Relaxed structures from a DFT study of the reaction N2* → 2 N* on Si-terminated tetragonal MoSi2(112) precovered with 16.9 Si per nm²

They can include metastable forms and reference structures, such as a clean host or a free molecule. Learned potentials proposed many of the starting structures, and made any amorphous part.

A slab (Mo24Si81), relaxed in rev-vdW-DF2 with the first 48 atoms held:
105
Lattice="12.8556 0 0 -3.222 9.6417 0 0 0 25" pbc="T T F"
Si 3.178 3.18 6
Si 9.606 3.18 6
Si -0.039 6.394 6
Si 6.389 6.394 6
Si 3.172 9.608 6
Si 9.6 9.608 6
Si 5.609 2.397 6.673
Si 12.036 2.397 6.673
Si 2.392 5.611 6.673
Si 8.82 5.611 6.673
Si -0.825 8.825 6.673
Si 5.603 8.825 6.673
Mo 1.581 1.583 7.321
Mo 8.009 1.583 7.321
Mo 4.793 4.797 7.321
Mo 11.22 4.797 7.321
Mo 1.576 8.011 7.321
Mo 8.004 8.011 7.321
Si 3.982 0.769 7.968
Si 10.41 0.769 7.968
Si 0.765 3.983 7.968
Si 7.193 3.983 7.968
Si 3.977 7.197 7.968
Si 10.404 7.197 7.968
Si 3.196 3.199 8.641
Si 9.624 3.199 8.641
Si -0.02 6.413 8.641
Si 6.407 6.413 8.641
Si 3.191 9.627 8.641
Si 9.619 9.627 8.641
Mo 5.597 2.385 9.289
Mo 12.024 2.385 9.289
Mo 2.38 5.599 9.289
Mo 8.808 5.599 9.289
Mo -0.836 8.813 9.289
Mo 5.591 8.813 9.289
Si 1.57 1.571 9.937
Si 7.997 1.571 9.937
Si 4.781 4.785 9.937
Si 11.209 4.785 9.937
Si 1.564 7.999 9.937
Si 7.992 7.999 9.937
Si 4 0.787 10.609
Si 10.428 0.787 10.609
Si 0.784 4.001 10.609
Si 7.212 4.001 10.609
Si 3.995 7.215 10.609
Si 10.423 7.215 10.609
Mo 3.174 3.197 11.286
Mo 9.605 3.177 11.287
Mo -0.022 6.389 11.297
Mo 6.415 6.416 11.306
Mo 3.167 9.623 11.261
Mo 9.623 9.631 11.304
Si 5.594 2.417 11.88
Si 12.021 2.397 11.918
Si 2.364 5.588 11.93
Si -0.833 8.809 11.911
Si 5.605 8.808 11.921
Si 8.825 5.581 12.013
Si 1.587 8.031 12.39
Si 1.617 1.58 12.54
Si 8.012 8.074 12.516
Si 8.004 1.581 12.612
Si 4.796 4.839 12.594
Si 11.144 4.77 12.743
Mo 4.047 0.8 13.241
Mo 10.405 0.806 13.234
Mo 7.121 3.976 13.216
Mo 3.96 7.255 13.197
Mo 0.796 3.93 13.337
Mo -2.332 7.266 13.266
Si 3.221 3.184 13.803
Si 6.681 6.398 13.849
Si 3.176 9.621 13.776
Si 9.439 3.146 13.874
Si -0.003 6.344 13.889
Si 9.612 9.605 13.903
Si 5.882 2.192 14.641
Si 11.621 2.907 14.592
Si 2.941 5.392 14.61
Si -0.748 8.895 14.556
Si 5.347 9.256 14.632
Si 1.841 7.758 14.774
Si 8.647 7.365 15.046
Si 1.141 1.911 15.103
Si 5.98 4.605 15.508
Si 5.027 6.807 15.58
Si 7.757 9.58 15.606
Si -1.878 6.473 15.724
Si 3.427 1.482 15.762
Si 8.115 3.682 15.872
Si 0.36 4.966 15.942
Si -0.282 1.133 16.905
Si 6.788 1.98 16.876
Si 11.678 3.407 16.944
Si -0.044 8.951 16.853
Si 4.205 9.366 16.884
Si 4.68 3.187 16.991
Si 9.77 4.888 17.01
Si 2.502 5.524 16.955
Si 6.317 8.223 17.038
Si 2.217 7.978 17.08
Si -2.339 8.549 17.287
Si 8.683 6.989 17.517
